Relaxed surfaces of BaSc35As25S10 (Pmmm)

Miller indices refer to the conventional cell with roughly a = 7.7 Å, b = 3.8 Å, c = 48.9 Å. A slab's termination, or an adsorbate's site, needn't be the most stable one. Unless it was free, the lattice is the bulk crystal's, which may come from another functional.

A (001) slab with As20BaS10Sc29 beyond the crystal's formula (As45Ba2S20Sc64), relaxed in r2SCAN:
131
Lattice="3.8351 0 0 0 7.6957 0 0 0 102.7442" pbc="T T F"
As 0 0 7.725
S 0 3.848 7.859
Sc 1.918 1.901 8.035
Sc 1.918 5.795 8.035
Sc 0 0 10.59
As 1.918 1.92 10.615
Sc 0 3.848 10.591
As 1.918 5.776 10.615
S 0 0 13.287
Sc 1.918 1.927 13.307
As 0 3.848 13.295
Sc 1.918 5.768 13.307
Sc 0 0 15.978
As 1.918 1.924 16.007
Sc 0 3.848 15.995
As 1.918 5.771 16.007
As 0 0 18.684
Sc 1.918 1.92 18.712
S 0 3.848 18.709
Sc 1.918 5.776 18.712
Sc 0 0 21.379
As 1.918 1.932 21.413
Sc 0 3.848 21.42
As 1.918 5.763 21.413
S 0 0 23.986
Sc 1.918 1.952 24.09
Sc 1.918 5.743 24.09
As 0 3.848 24.18
Ba 0 0 26.941
S 1.918 2.182 26.943
Sc 0 3.848 26.937
S 1.918 5.514 26.943
As 0 3.848 29.705
Sc 1.918 1.954 29.801
Sc 1.918 5.742 29.801
S 0 0 29.899
Sc 0 0 32.509
As 1.918 1.932 32.472
Sc 0 3.848 32.473
As 1.918 5.764 32.472
As 0 0 35.198
Sc 1.918 1.921 35.172
S 0 3.848 35.176
Sc 1.918 5.775 35.172
Sc 0 0 37.889
As 1.918 1.925 37.884
Sc 0 3.848 37.874
As 1.918 5.771 37.884
S 0 0 40.585
Sc 1.918 1.933 40.591
As 0 3.848 40.584
Sc 1.918 5.763 40.591
Sc 0 0 43.289
As 1.918 1.924 43.286
Sc 0 3.848 43.301
As 1.918 5.772 43.286
As 0 0 45.984
Sc 1.918 1.928 45.988
S 0 3.848 45.987
Sc 1.918 5.768 45.988
Sc 0 0 48.635
As 1.918 1.91 48.702
Sc 0 3.848 48.654
As 1.918 5.785 48.702
Sc 1.918 1.976 51.372
As 0 3.848 51.372
Sc 1.918 5.72 51.372
As 1.918 1.91 54.043
As 1.918 5.785 54.043
Sc 0 0 54.109
Sc 0 3.848 54.09
As 0 0 56.76
Sc 1.918 1.928 56.756
S 0 3.848 56.757
Sc 1.918 5.768 56.756
Sc 0 3.848 59.443
Sc 0 0 59.455
As 1.918 1.924 59.458
As 1.918 5.772 59.458
S 0 0 62.159
Sc 1.918 1.933 62.153
As 0 3.848 62.16
Sc 1.918 5.763 62.153
Sc 0 0 64.855
As 1.918 1.925 64.86
Sc 0 3.848 64.87
As 1.918 5.771 64.86
As 0 0 67.546
Sc 1.918 1.921 67.573
S 0 3.848 67.569
Sc 1.918 5.775 67.573
Sc 0 0 70.235
As 1.918 1.932 70.273
Sc 0 3.848 70.271
As 1.918 5.764 70.273
S 0 0 72.845
Sc 1.918 1.954 72.943
Sc 1.918 5.742 72.943
As 0 3.848 73.039
Ba 0 0 75.803
S 1.918 2.182 75.801
Sc 0 3.848 75.807
S 1.918 5.514 75.801
As 0 3.848 78.564
Sc 1.918 1.952 78.655
Sc 1.918 5.743 78.655
S 0 0 78.758
As 1.918 1.932 81.331
Sc 0 3.848 81.324
As 1.918 5.763 81.331
Sc 0 0 81.365
Sc 1.918 1.92 84.033
S 0 3.848 84.035
Sc 1.918 5.776 84.033
As 0 0 84.06
As 1.918 1.924 86.737
Sc 0 3.848 86.749
As 1.918 5.771 86.737
Sc 0 0 86.766
Sc 1.918 1.927 89.438
As 0 3.848 89.449
Sc 1.918 5.768 89.438
S 0 0 89.457
As 1.918 1.92 92.129
As 1.918 5.776 92.129
Sc 0 0 92.154
Sc 0 3.848 92.153
Sc 1.918 1.901 94.709
Sc 1.918 5.795 94.709
S 0 3.848 94.885
As 0 0 95.019
